Relaxed surfaces of In3Hf6C4 (P-6m2)

Miller indices refer to the conventional cell with roughly a = 3.3 Å, c = 22.6 Å. A slab's termination, or an adsorbate's site, needn't be the most stable one. Unless it was free, the lattice is the bulk crystal's, which may come from another functional.

A (0001) slab (4 C, 6 Hf and 3 In atoms), relaxed in r2SCAN:
13
Lattice="3.3156 0 0 -1.6578 2.8714 0 0 0 35.0357" pbc="T T F"
In 0 0 7.481
Hf 1.658 0.957 9.965
C 0 1.914 11.126
Hf 0 0 12.495
C 1.658 0.957 13.891
Hf 0 1.914 15.028
In 0 0 17.518
Hf 0 1.914 20.008
C 1.658 0.957 21.145
Hf 0 0 22.541
C 0 1.914 23.91
Hf 1.658 0.957 25.07
In 0 0 27.555
